Relaxed point defects in BiAsO4 (P21/c)

Each is one defect in a periodic cell, named by the atoms that it adds and removes. Nearby atoms may have rearranged, and its site needn't be the most stable one. Unless it was free, the lattice is the bulk crystal's, which may come from another functional.

One O vacancy (As12Bi12O47, charge +2), loosely relaxed in r2SCAN:
71
Lattice="-6.7446 7.2107 -0.0114 -1.7758 -7.2107 -6.6616 -4.9688 -7.2107 6.6502" pbc="T T T"
O -8.131 -1.006 -5.954
Bi -4.321 -2.69 -5.254
As -7.449 -2.454 -5.334
O -4.154 -7.255 -4.915
Bi -1.831 -6.193 -4.723
As -5.359 -6.097 -4.697
O -4.604 -4.692 -4.097
O -6.401 -2.16 -4.041
O -6.551 0.73 -3.565
O -6.564 -6.508 -3.531
O -8.729 -0.78 -3.183
O -8.958 -5.066 -2.599
O -2.189 -5.143 -2.591
O -3.908 -2.663 -2.618
O -4.073 -9.717 -2.413
As -3.1 -1.288 -2.082
As -9.916 -1.129 -1.969
O -4.2 -0.033 -1.977
Bi -6.634 -8.214 -1.948
Bi -6.731 -0.998 -1.921
O -4.352 -7.144 -1.779
O -6.623 -10.833 -1.588
Bi -11.051 -4.678 -1.636
O -6.703 -3.54 -1.556
O -6.661 3.595 -1.623
Bi -4.323 -4.633 -1.488
Bi -4.295 2.533 -1.485
As -7.906 -4.689 -1.31
As -7.844 2.436 -1.341
O -1.997 -1.458 -0.818
O -8.76 -8.799 -0.738
O -7.14 -6.085 -0.69
O -8.844 -1.431 -0.7
O -7.069 1.043 -0.741
O -9.04 -11.588 -0.199
O -2.324 -4.321 -0.191
O -9.145 -4.204 -0.189
O -4.506 4.293 0.144
O -4.436 -2.831 0.152
O -6.214 -8.158 0.711
O -11.455 -5.476 0.735
O -6.458 -1.054 0.747
O -4.648 1.413 0.669
O -4.676 -5.649 0.755
As -5.621 -2.413 1.321
Bi -2.438 -2.641 1.421
O -6.905 3.632 1.538
O -9.177 -7.144 1.558
O -6.825 -3.592 1.574
Bi -9.021 -2.651 1.598
O -6.982 -10.681 1.651
Bi -6.808 -6.116 1.691
O -9.114 0.03 1.76
Bi -6.797 0.957 1.821
As -6.05 -9.325 1.92
As -10.336 -5.979 1.919
As -3.603 -6.061 2.013
O -11.229 -2.32 2.423
O -9.469 -4.663 2.595
O -2.85 -4.646 2.636
O -4.57 -2.124 2.619
O -6.853 -8.264 3.232
O -4.771 -6.568 3.159
O -6.919 -0.73 3.498
O -7.114 -5.171 4.038
O -8.877 -2.56 4.045
As -8.061 -1.2 4.684
Bi -11.474 -0.903 5.003
O -9.25 -0.024 5.009
As -6.052 -4.783 5.299
O -5.237 -6.151 5.934

One O vacancy (As12Bi12O47, charge +1, atomic moments summing to 0.8 μB), loosely relaxed in r2SCAN:
71
Lattice="-6.7446 7.2107 -0.0114 -1.7758 -7.2107 -6.6616 -4.9688 -7.2107 6.6502" pbc="T T T"
O -8.181 -1.02 -5.912
As -7.422 -2.422 -5.287
Bi -4.228 -2.639 -5.2
O -4.167 -7.191 -4.839
Bi -1.862 -6.214 -4.688
As -5.38 -6.032 -4.647
O -4.62 -4.625 -4.055
O -6.345 -2.076 -4.027
O -6.568 -6.468 -3.469
O -6.557 0.766 -3.477
O -8.707 -0.734 -3.129
O -8.959 -5.103 -2.577
O -2.194 -5.107 -2.585
O -3.89 -2.577 -2.558
O -10.693 -2.555 -2.519
As -9.894 -1.165 -1.951
As -3.138 -1.173 -1.961
Bi -6.687 -8.182 -1.866
Bi -6.639 -0.928 -1.89
O -4.339 -0.006 -1.759
O -4.338 -7.212 -1.683
O -6.674 3.618 -1.669
O -6.638 -3.644 -1.576
O -6.633 -10.806 -1.545
Bi -11.052 -4.593 -1.43
Bi -4.331 -4.567 -1.432
As -7.839 -4.798 -1.339
As -7.852 2.451 -1.338
O -8.843 -8.73 -0.721
O -7.115 -6.201 -0.709
O -8.785 -1.512 -0.708
O -2.069 -1.436 -0.657
O -7.063 1.071 -0.729
O -9.061 -11.534 -0.171
O -9.01 -4.312 -0.152
O -2.284 -4.303 -0.152
O -4.421 -2.831 0.185
O -4.471 4.332 0.203
O -11.128 -2.832 0.437
O -11.425 -5.7 0.733
O -4.674 -5.659 0.744
O -4.671 1.474 0.73
O -6.441 -8.278 0.771
O -6.447 -1.043 0.764
As -5.613 -2.408 1.347
Bi -8.956 -2.64 1.359
O -6.908 -10.86 1.499
As -5.703 -9.656 1.494
O -6.806 -3.592 1.548
Bi -2.422 -2.634 1.511
O -6.853 3.638 1.607
O -9.101 0.054 1.698
O -9.133 -7.147 1.768
Bi -6.805 -6.292 1.878
Bi -6.807 0.967 1.877
As -10.335 -5.987 1.999
As -3.589 -6.045 1.992
O -9.613 -4.568 2.611
O -4.564 -2.096 2.637
O -2.89 -4.647 2.679
O -4.758 -6.697 3.077
O -6.898 -7.971 3.532
O -6.954 -0.733 3.513
O -7.13 -5.065 4.043
O -9.015 -2.485 4.091
As -8.148 -1.139 4.687
Bi -11.651 -0.876 5.014
O -9.308 0.063 4.965
Bi -9.315 -4.539 5.175
As -6.083 -4.728 5.329
O -5.297 -6.125 5.94

One Bi vacancy (As12Bi11O48, charge -3), loosely relaxed in r2SCAN:
71
Lattice="-6.7446 7.2107 -0.0114 -1.7758 -7.2107 -6.6616 -4.9688 -7.2107 6.6502" pbc="T T T"
O -8.307 -1.216 -6.131
As -7.435 -2.437 -5.399
Bi -4.194 -2.716 -5.196
O -4.376 -7.339 -5.014
As -5.408 -6.084 -4.713
O -6.359 -1.948 -4.168
O -4.695 -4.675 -4.063
O -6.616 -6.48 -3.52
O -6.327 0.904 -3.279
O -8.691 -0.786 -3.157
O -9.017 -5.185 -2.616
O -2.237 -4.988 -2.557
O -3.975 -2.532 -2.648
O -3.994 -9.754 -2.54
Bi -6.754 -0.9 -2.063
As -9.894 -1.16 -2.017
As -3.138 -1.179 -2.037
Bi -6.637 -8.157 -1.919
O -4.356 -7.18 -1.814
O -6.698 -3.645 -1.737
O -4.259 0.002 -1.661
O -6.682 -10.803 -1.522
Bi -4.249 -4.594 -1.521
Bi -4.347 2.568 -1.479
O -6.614 3.549 -1.523
As -7.881 -4.788 -1.421
Bi -11.138 -4.634 -1.336
As -7.872 2.437 -1.326
O -7.141 -6.181 -0.772
O -2.039 -1.599 -0.817
O -8.792 -8.749 -0.704
O -8.91 -1.444 -0.663
O -7.17 1.005 -0.724
O -9.038 -4.271 -0.25
O -9.052 -11.638 -0.179
O -2.261 -4.321 -0.087
O -11.21 -2.938 0.211
O -4.408 -2.811 0.161
O -4.427 4.252 0.161
O -4.644 -5.649 0.646
O -6.223 -8.134 0.69
O -11.279 -5.798 0.651
O -4.742 1.526 0.712
O -6.412 -1.016 0.77
As -5.618 -2.409 1.315
As -5.635 -9.584 1.371
Bi -9.159 -2.644 1.413
O -6.813 -3.587 1.502
Bi -2.373 -2.558 1.482
O -6.912 -10.625 1.613
O -9.147 0.076 1.744
O -6.771 3.573 1.702
O -9.103 -7.219 1.819
Bi -6.847 0.987 1.849
Bi -6.832 -6.232 1.879
As -10.331 -6.044 1.999
As -3.609 -5.969 1.951
O -9.465 -4.637 2.493
O -2.874 -4.583 2.599
O -4.581 -2.154 2.634
O -11.264 -2.129 2.61
O -4.805 -6.474 3.07
O -6.932 -7.948 3.435
O -6.935 -0.758 3.513
O -7.131 -5.092 4.028
O -8.85 -2.619 4.072
As -8.098 -1.226 4.687
Bi -11.622 -0.979 4.895
O -9.31 -0.083 4.936
As -6.062 -4.811 5.325
O -5.185 -6.169 5.787

One Bi vacancy (As12Bi11O48, charge -2, atomic moments summing to 0.9 μB), loosely relaxed in r2SCAN:
71
Lattice="-6.7446 7.2107 -0.0114 -1.7758 -7.2107 -6.6616 -4.9688 -7.2107 6.6502" pbc="T T T"
O -8.291 -1.209 -6.144
As -7.437 -2.444 -5.407
Bi -4.209 -2.721 -5.203
O -4.36 -7.33 -5.014
As -5.403 -6.084 -4.708
O -6.358 -1.962 -4.168
O -4.696 -4.668 -4.047
O -6.608 -6.486 -3.518
O -6.343 0.898 -3.287
O -8.693 -0.779 -3.161
O -3.967 -2.543 -2.66
O -9.008 -5.182 -2.619
O -2.233 -4.967 -2.557
O -3.997 -9.744 -2.545
As -9.891 -1.154 -2.016
As -3.141 -1.179 -2.039
Bi -6.759 -0.892 -2.05
Bi -6.633 -8.158 -1.915
O -4.349 -7.174 -1.795
O -6.67 -3.666 -1.737
O -4.275 -0.012 -1.664
O -6.68 -10.8 -1.522
Bi -4.252 -4.576 -1.513
Bi -4.335 2.561 -1.488
O -6.606 3.556 -1.518
As -7.875 -4.795 -1.418
Bi -11.139 -4.614 -1.354
As -7.866 2.447 -1.317
O -7.141 -6.187 -0.764
O -2.04 -1.597 -0.816
O -8.799 -8.756 -0.691
O -8.894 -1.455 -0.673
O -7.17 1.01 -0.723
O -9.032 -4.262 -0.257
O -9.045 -11.636 -0.171
O -2.265 -4.316 -0.087
O -11.217 -2.945 0.222
O -4.417 -2.817 0.151
O -4.422 4.251 0.16
O -11.282 -5.799 0.643
O -4.658 -5.628 0.646
O -6.229 -8.135 0.693
O -4.731 1.535 0.717
O -6.409 -1.012 0.759
As -5.622 -2.408 1.311
As -5.633 -9.577 1.379
Bi -9.15 -2.658 1.415
O -6.821 -3.583 1.504
Bi -2.382 -2.555 1.493
O -6.928 -10.605 1.644
O -9.144 0.085 1.722
O -6.782 3.577 1.694
O -9.119 -7.24 1.816
Bi -6.845 -6.231 1.874
As -3.604 -5.964 1.942
Bi -6.847 0.976 1.854
As -10.34 -6.054 1.994
O -9.458 -4.656 2.488
O -2.881 -4.579 2.604
O -4.577 -2.152 2.623
O -11.266 -2.133 2.624
O -4.806 -6.485 3.049
O -6.937 -7.944 3.437
O -6.936 -0.761 3.524
O -7.132 -5.101 4.037
O -8.844 -2.634 4.067
As -8.103 -1.239 4.691
Bi -11.625 -0.96 4.886
O -9.324 -0.102 4.942
As -6.058 -4.809 5.328
O -5.173 -6.165 5.783

One As vacancy (As11Bi12O48, charge -5), loosely relaxed in r2SCAN:
71
Lattice="-6.7446 7.2107 -0.0114 -1.7758 -7.2107 -6.6616 -4.9688 -7.2107 6.6502" pbc="T T T"
O -8.423 -1.165 -5.8
As -7.441 -2.47 -5.352
O -4.215 -7.172 -4.971
Bi -1.906 -6.124 -4.876
As -5.39 -6.017 -4.599
O -4.569 -4.679 -3.968
O -6.448 -2.138 -4.036
O -6.588 -6.484 -3.48
O -6.573 0.754 -3.511
O -8.768 -0.645 -2.909
O -10.325 -2.67 -2.83
O -8.947 -5.258 -2.588
O -2.231 -5.038 -2.63
O -3.87 -2.599 -2.576
Bi -6.809 -1.012 -1.977
As -3.152 -1.181 -1.936
As -9.945 -1.34 -1.76
O -6.727 -10.854 -1.67
O -4.341 -7.262 -1.725
O -6.717 -3.68 -1.653
O -4.326 -0.009 -1.741
O -6.718 3.591 -1.697
Bi -4.335 -4.554 -1.494
Bi -11.079 -4.381 -1.546
As -7.88 2.418 -1.373
Bi -4.352 2.677 -1.393
Bi -6.423 -8.362 -1.287
As -7.903 -4.83 -1.32
O -8.788 -8.658 -0.768
O -7.077 1.047 -0.785
O -2.099 -1.531 -0.683
O -7.077 -6.156 -0.644
O -8.663 -1.52 -0.622
O -11.076 -2.337 -0.51
O -9.122 -11.407 -0.238
O -2.306 -4.365 -0.179
O -9.114 -4.344 -0.214
O -4.605 4.45 0.008
O -4.435 -2.909 0.129
O -4.685 -5.835 0.728
O -11.443 -5.674 0.672
O -6.191 -0.968 0.73
O -6.761 -8.342 0.837
O -4.637 1.59 0.76
O -6.927 -11.201 1.29
Bi -8.483 -9.867 1.438
Bi -2.321 -2.56 1.441
As -5.56 -2.424 1.36
O -6.795 3.48 1.524
O -6.772 -3.548 1.591
Bi -9.437 -2.435 1.558
O -9.149 -7.041 1.722
O -9.143 0.049 1.711
Bi -6.891 -6.388 1.82
Bi -6.748 0.907 1.901
As -3.619 -6.031 2.024
As -10.397 -5.938 1.979
O -2.829 -4.628 2.559
O -9.718 -4.529 2.615
O -4.406 -2.14 2.571
O -11.147 -1.796 2.565
O -4.742 -6.368 3.283
O -7.008 -0.853 3.318
O -6.952 -8.001 3.504
O -7.221 -5.169 4.103
O -8.831 -2.637 4.066
Bi -11.51 -1.103 4.513
As -8.059 -1.205 4.594
O -9.3 -0.085 4.826
As -6.129 -4.81 5.347
O -5.422 -6.186 6.013

One As vacancy (As11Bi12O48, charge -4, atomic moments summing to 0.9 μB), loosely relaxed in r2SCAN:
71
Lattice="-6.7446 7.2107 -0.0114 -1.7758 -7.2107 -6.6616 -4.9688 -7.2107 6.6502" pbc="T T T"
O -8.319 -1.058 -5.779
As -7.412 -2.439 -5.336
O -4.163 -7.136 -4.948
Bi -1.901 -6.251 -4.817
As -5.366 -5.991 -4.614
O -4.569 -4.63 -3.992
O -6.409 -2.144 -4.023
O -6.61 0.735 -3.558
O -6.559 -6.475 -3.498
O -8.76 -0.623 -2.956
O -10.31 -2.669 -2.86
O -8.923 -5.238 -2.6
O -2.227 -5.061 -2.629
O -3.871 -2.589 -2.575
As -3.152 -1.174 -1.924
Bi -6.795 -1.002 -1.938
O -4.355 -7.257 -1.771
As -9.966 -1.332 -1.796
O -4.337 -0.006 -1.748
O -6.706 3.583 -1.697
O -6.712 -10.854 -1.606
Bi -11.062 -4.382 -1.56
O -6.698 -3.688 -1.62
Bi -4.34 -4.56 -1.492
As -7.875 2.414 -1.378
Bi -4.347 2.684 -1.397
Bi -6.447 -8.385 -1.298
As -7.892 -4.837 -1.31
O -8.814 -8.661 -0.767
O -7.058 1.047 -0.797
O -8.671 -1.506 -0.673
O -2.109 -1.521 -0.66
O -7.091 -6.181 -0.638
O -4.336 -9.537 -0.533
O -9.088 -11.41 -0.207
O -2.303 -4.374 -0.184
O -9.115 -4.349 -0.215
O -4.584 4.472 0.021
O -4.446 -2.937 0.153
O -4.686 -5.869 0.709
O -11.463 -5.646 0.664
O -6.212 -0.986 0.728
O -4.615 1.583 0.74
O -6.814 -8.419 0.843
O -6.919 -11.158 1.442
Bi -8.633 -9.809 1.433
Bi -2.375 -2.612 1.44
As -5.583 -2.441 1.373
Bi -9.43 -2.441 1.546
O -6.805 3.553 1.494
O -6.793 -3.562 1.613
O -9.17 -7.052 1.722
O -9.128 0.041 1.71
Bi -6.885 -6.428 1.822
Bi -6.731 0.897 1.91
As -3.618 -6.051 2.007
As -10.406 -5.928 1.958
O -2.841 -4.637 2.542
O -11.151 -1.802 2.539
O -9.724 -4.535 2.62
O -4.428 -2.143 2.584
O -4.746 -6.379 3.266
O -6.984 -0.837 3.335
O -6.951 -8 3.515
O -7.212 -5.167 4.111
O -8.842 -2.622 4.052
Bi -11.504 -1.111 4.486
As -8.068 -1.192 4.585
O -9.306 -0.069 4.808
As -6.119 -4.823 5.356
O -5.409 -6.187 6.034

One interstitial O atom (As12Bi12O49, charge -2), loosely relaxed in r2SCAN:
73
Lattice="-6.7446 7.2107 -0.0114 -1.7758 -7.2107 -6.6616 -4.9688 -7.2107 6.6502" pbc="T T T"
O -8.449 -1.105 -5.847
O -6.17 -3.859 -5.553
As -7.337 -2.475 -5.507
Bi -4.223 -2.827 -5.069
O -4.066 -7.421 -4.692
Bi -1.912 -6.307 -4.733
As -5.267 -6.214 -4.674
O -6.34 -1.743 -4.281
O -4.209 -4.927 -4.244
O -6.429 -6.342 -3.408
O -6.557 0.854 -3.429
O -8.68 -0.742 -3.102
O -8.921 -5.077 -2.645
O -3.904 -2.719 -2.603
O -10.612 -2.584 -2.599
O -2.258 -5.262 -2.534
As -3.172 -1.263 -2.064
Bi -6.623 -0.952 -2.003
As -9.877 -1.192 -1.95
O -4.399 -0.13 -1.914
Bi -6.686 -8.133 -1.839
O -6.633 -10.882 -1.708
O -4.347 -7.272 -1.655
O -6.647 -3.598 -1.682
O -6.778 3.566 -1.697
Bi -11.05 -4.566 -1.487
As -7.833 -4.759 -1.39
Bi -4.341 -4.672 -1.304
As -7.889 2.362 -1.348
O -7.023 -6.124 -0.759
O -8.849 -8.572 -0.667
O -8.811 -1.506 -0.686
O -2.139 -1.496 -0.738
O -7.056 1.022 -0.703
O -9.023 -11.363 -0.333
O -2.317 -4.362 -0.163
O -8.995 -4.326 -0.195
O -11.161 -2.904 0.177
O -4.483 -2.883 0.157
O -6.339 -8.256 0.713
O -11.393 -5.804 0.692
O -4.503 0.828 0.652
O -4.61 -5.729 0.752
O -6.56 -1.141 0.789
As -5.573 -9.629 1.378
Bi -9.09 -2.62 1.444
Bi -2.259 -2.595 1.444
As -5.628 -2.451 1.363
O -6.882 3.645 1.457
O -6.775 -3.665 1.624
O -6.75 -10.802 1.654
O -9.067 0.081 1.744
O -9.094 -7.093 1.806
Bi -6.698 0.922 1.803
Bi -6.83 -6.301 1.943
As -10.343 -5.985 2.01
As -3.56 -6.021 2.06
O -9.642 -4.541 2.579
O -11.209 -2.027 2.591
O -4.57 -2.004 2.601
O -2.838 -4.605 2.656
O -4.772 -6.461 3.196
O -6.96 -8.072 3.413
O -6.858 -0.608 3.558
O -8.621 -2.578 3.946
O -7.176 -5.241 4.033
As -8.091 -1.116 4.669
O -9.329 0.036 4.731
Bi -11.592 -0.989 4.977
As -6.082 -4.794 5.242
Bi -9.343 -4.285 5.327
O -5.371 -6.142 6.002
O -9.898 -2.219 6.129

One interstitial O atom (As12Bi12O49, charge -1, atomic moments summing to 0.9 μB), loosely relaxed in r2SCAN:
73
Lattice="-6.7446 7.2107 -0.0114 -1.7758 -7.2107 -6.6616 -4.9688 -7.2107 6.6502" pbc="T T T"
O -6.148 -3.5 -6.133
O -8.701 -1.18 -5.465
As -7.431 -2.395 -5.417
Bi -4.213 -2.704 -5.15
O -4.128 -7.23 -4.735
Bi -1.882 -6.269 -4.683
As -5.367 -6.095 -4.621
O -4.601 -4.682 -4.057
O -6.375 -2.008 -4.118
O -6.534 0.752 -3.472
O -6.558 -6.466 -3.437
O -8.67 -0.564 -2.923
O -8.916 -5.12 -2.619
O -2.164 -5.042 -2.607
O -10.541 -2.586 -2.628
O -3.933 -2.588 -2.598
As -3.124 -1.196 -2.03
Bi -6.688 -8.206 -1.896
As -9.875 -1.205 -1.88
Bi -6.654 -0.978 -1.9
O -4.319 -0.024 -1.817
O -6.613 -10.896 -1.652
O -4.366 -7.312 -1.594
O -6.634 -3.662 -1.608
O -6.589 3.542 -1.589
Bi -11.042 -4.603 -1.541
As -7.831 -4.82 -1.354
Bi -4.317 -4.545 -1.379
Bi -4.248 2.519 -1.448
As -7.824 2.423 -1.342
O -8.863 -8.69 -0.686
O -7.078 -6.218 -0.744
O -8.773 -1.629 -0.663
O -2.058 -1.48 -0.744
O -7.097 1.007 -0.725
O -8.949 -11.631 -0.192
O -9 -4.395 -0.162
O -2.262 -4.305 -0.169
O -4.464 -2.814 0.109
O -11.147 -2.926 0.157
O -6.307 -8.24 0.708
O -11.391 -5.84 0.682
O -4.659 -5.609 0.734
O -4.604 1.205 0.69
O -6.454 -1.079 0.761
As -5.585 -9.651 1.326
As -5.594 -2.437 1.342
Bi -9.091 -2.716 1.431
Bi -2.171 -2.548 1.439
O -6.818 3.555 1.472
O -6.801 -10.785 1.568
O -6.782 -3.62 1.59
O -9.128 0.058 1.596
O -9.114 -7.255 1.782
Bi -6.834 0.901 1.84
Bi -6.805 -6.295 1.861
As -10.323 -6.095 1.968
As -3.565 -6.004 1.973
O -9.533 -4.699 2.555
O -11.243 -2.139 2.586
O -4.539 -2.073 2.607
O -9.528 2.551 2.637
O -4.774 -6.521 3.09
O -6.93 -8.026 3.418
O -6.922 -0.782 3.515
O -7.105 -5.21 4.047
O -8.861 -2.636 4.114
O -9.307 0.036 4.593
As -8.141 -1.198 4.678
Bi -11.537 -1.021 4.691
As -6.003 -4.871 5.302
O -5.197 -6.244 5.897
O -9.921 -1.593 6.459

One interstitial Bi atom (As12Bi13O48, charge +5), loosely relaxed in r2SCAN:
73
Lattice="-6.7446 7.2107 -0.0114 -1.7758 -7.2107 -6.6616 -4.9688 -7.2107 6.6502" pbc="T T T"
O -6.188 -2.848 -6.415
O -8.177 -1.035 -5.922
As -7.412 -2.415 -5.287
O -4.14 -7.221 -5.009
Bi -1.945 -6.298 -4.879
Bi -4.172 -2.877 -4.945
As -5.386 -6.116 -4.777
O -4.751 -4.743 -3.974
O -6.406 -2.128 -3.928
O -6.565 -6.736 -3.702
O -6.653 0.774 -3.337
O -8.703 -0.829 -3.186
O -8.719 -4.736 -2.813
O -3.727 -2.749 -2.671
O -2.26 -5.236 -2.606
O -4.138 -9.665 -2.544
Bi -6.364 -8.532 -2.292
As -3.209 -1.301 -1.978
As -9.903 -1.152 -1.999
Bi -6.76 -0.962 -1.857
O -4.342 -7.188 -1.76
O -4.583 -0.314 -1.722
O -6.671 3.49 -1.638
O -6.551 -10.852 -1.452
O -10.422 -7.073 -1.52
Bi -11.083 -4.53 -1.454
As -7.773 -4.379 -1.48
Bi -4.307 -4.781 -1.394
O -6.603 -3.12 -1.45
As -7.881 2.334 -1.415
Bi -4.425 2.763 -1.329
O -8.736 -9.041 -0.976
O -6.743 -5.662 -1.004
O -2.072 -1.599 -0.734
O -8.807 -1.522 -0.749
O -7.137 0.921 -0.73
O -2.268 -4.477 -0.166
O -9.002 -4.34 -0.248
Bi -8.484 -7.035 -0.066
O -9.029 -11.672 0.003
O -4.364 -2.924 0.057
O -11.256 -2.785 0.158
O -6.315 -1.052 0.537
O -6.596 -8.158 0.704
O -4.714 1.495 0.652
O -11.425 -5.65 0.797
O -4.634 -5.689 0.862
As -5.602 -2.482 1.149
As -5.778 -9.546 1.278
Bi -2.298 -2.77 1.347
O -6.817 3.592 1.421
O -6.814 -3.596 1.503
Bi -9.359 -2.566 1.5
O -6.89 -10.783 1.568
Bi -6.779 0.95 1.814
O -9.399 -7.29 1.902
O -9.16 -0.114 1.855
As -3.506 -6.06 2.078
As -10.469 -5.96 2.152
Bi -6.594 -5.795 2.236
O -4.519 -2.331 2.474
O -11.462 -1.983 2.552
O -9.363 2.49 2.61
O -9.525 -4.658 2.656
O -6.892 -0.96 3.224
O -4.696 -6.33 3.329
O -7.008 -7.741 3.662
O -9.205 -2.42 4.034
O -7.06 -4.788 4.126
As -8.036 -1.286 4.432
Bi -5.065 -8.236 4.816
As -6.041 -4.733 5.492
O -5.326 -6.198 5.97

One interstitial Bi atom (As12Bi13O48, charge +3), loosely relaxed in r2SCAN:
73
Lattice="-6.7446 7.2107 -0.0114 -1.7758 -7.2107 -6.6616 -4.9688 -7.2107 6.6502" pbc="T T T"
O -8.226 -0.998 -5.976
As -7.456 -2.414 -5.445
O -4.675 -7.285 -4.922
Bi -1.797 -6.118 -4.802
As -5.477 -5.889 -4.34
O -6.394 -2.206 -4.125
O -4.378 -4.704 -3.927
O -6.636 0.64 -3.616
O -8.804 -0.841 -3.274
O -6.676 -6.273 -3.216
O -3.883 -2.625 -2.675
O -4.027 -9.762 -2.586
O -9.028 -5.034 -2.554
O -2.108 -5.239 -2.519
As -3.068 -1.189 -2.368
O -4.278 0.03 -2.316
Bi -6.878 -1.224 -2.165
As -9.979 -1.153 -2.032
Bi -6.71 -8.204 -1.759
O -4.378 -7.151 -1.814
O -6.631 3.596 -1.663
O -6.74 -3.591 -1.61
O -6.686 -10.753 -1.387
Bi -4.146 -4.583 -1.428
As -7.914 -4.753 -1.293
Bi -11.194 -4.54 -1.336
As -7.727 2.358 -1.301
O -8.86 -1.459 -0.791
O -2.322 -1.162 -0.836
O -8.808 -8.814 -0.725
O -6.883 1.006 -0.721
O -7.198 -6.152 -0.632
O -9.134 -4.311 -0.157
O -2.208 -4.303 -0.179
O -9.075 -11.615 -0.115
Bi -4.438 -0.272 0.008
O -4.479 4.424 0.052
O -11.208 -2.825 0.161
O -4.481 -2.794 0.225
O -6.387 -8.227 0.626
O -4.652 -5.68 0.754
O -11.512 -5.595 0.756
O -6.374 -1.108 1.008
O -4.717 1.757 0.997
Bi -9.136 -9.907 1.341
As -5.638 -9.574 1.366
Bi -9.212 -2.547 1.378
O -9.172 -7.122 1.527
O -6.933 -3.742 1.463
As -5.691 -2.623 1.477
O -6.821 -10.75 1.649
O -6.88 3.65 1.554
Bi -6.855 -6.194 1.728
Bi -2.36 -2.766 1.655
O -9.156 -0.037 1.779
As -3.605 -6.073 2.022
As -10.363 -6.025 1.958
Bi -7.05 1.116 2.143
O -11.233 -2 2.545
O -9.363 2.45 2.538
O -9.666 -4.613 2.614
O -4.65 -2.446 2.786
O -6.797 -8.087 3.198
O -4.731 -6.369 3.257
O -6.977 -0.608 3.623
O -7.128 -5.017 4.036
O -8.879 -2.503 3.979
As -8.145 -1.156 4.735
Bi -11.581 -0.837 4.812
Bi -9.352 -4.39 4.941
O -9.364 -0.041 5.052
As -6.105 -4.735 5.349
O -5.271 -6.111 5.931

One interstitial Bi atom (As12Bi13O48, charge +4, atomic moments summing to 0.9 μB), loosely relaxed in r2SCAN:
73
Lattice="-6.7446 7.2107 -0.0114 -1.7758 -7.2107 -6.6616 -4.9688 -7.2107 6.6502" pbc="T T T"
O -8.246 -1.007 -5.975
As -7.444 -2.395 -5.426
O -4.662 -7.309 -4.915
Bi -1.783 -6.114 -4.806
As -5.484 -5.895 -4.356
O -6.379 -2.162 -4.119
O -4.399 -4.703 -3.959
O -6.642 0.671 -3.585
O -6.697 -6.267 -3.257
O -8.816 -0.826 -3.274
O -3.88 -2.631 -2.714
O -4.015 -9.766 -2.583
O -2.134 -5.227 -2.52
O -9.043 -5.076 -2.545
As -3.067 -1.219 -2.372
O -4.322 -0.01 -2.156
Bi -6.904 -1.206 -2.133
As -9.989 -1.142 -2.033
O -4.396 -7.139 -1.831
Bi -6.726 -8.208 -1.732
O -6.753 -3.594 -1.621
O -6.647 3.597 -1.648
O -6.702 -10.734 -1.396
Bi -4.143 -4.615 -1.437
As -7.922 -4.757 -1.299
Bi -11.19 -4.548 -1.339
As -7.741 2.351 -1.304
O -8.88 -1.445 -0.786
O -2.358 -1.186 -0.809
O -8.832 -8.742 -0.722
O -6.91 0.994 -0.73
O -7.199 -6.154 -0.635
O -9.14 -4.319 -0.156
O -2.213 -4.315 -0.166
O -9.082 -11.599 -0.144
Bi -4.323 -0.373 0.054
O -4.481 4.407 0.071
O -11.219 -2.831 0.167
O -4.476 -2.741 0.188
O -6.404 -8.224 0.643
O -11.483 -5.656 0.739
O -4.645 -5.614 0.747
O -4.679 1.652 0.899
O -6.261 -1.049 0.973
Bi -9.134 -9.897 1.318
As -5.648 -9.578 1.367
O -6.939 -3.683 1.449
Bi -9.243 -2.56 1.383
As -5.661 -2.619 1.481
O -6.839 3.634 1.589
O -6.827 -10.755 1.654
O -9.14 -7.138 1.702
Bi -6.851 -6.165 1.74
Bi -2.27 -2.808 1.688
O -9.163 -0.036 1.743
As -3.599 -6.064 1.998
As -10.366 -6.02 1.984
Bi -7.062 1.104 2.129
O -9.684 -4.592 2.613
O -11.252 -1.998 2.552
O -9.345 2.433 2.556
O -4.622 -2.454 2.78
O -6.803 -8.029 3.236
O -4.737 -6.375 3.219
O -6.981 -0.662 3.556
O -7.136 -5.02 4.011
O -8.924 -2.492 3.997
As -8.148 -1.146 4.7
Bi -11.532 -0.818 4.786
Bi -9.384 -4.38 4.967
O -9.36 -0.012 4.997
As -6.111 -4.728 5.323
O -5.275 -6.105 5.907
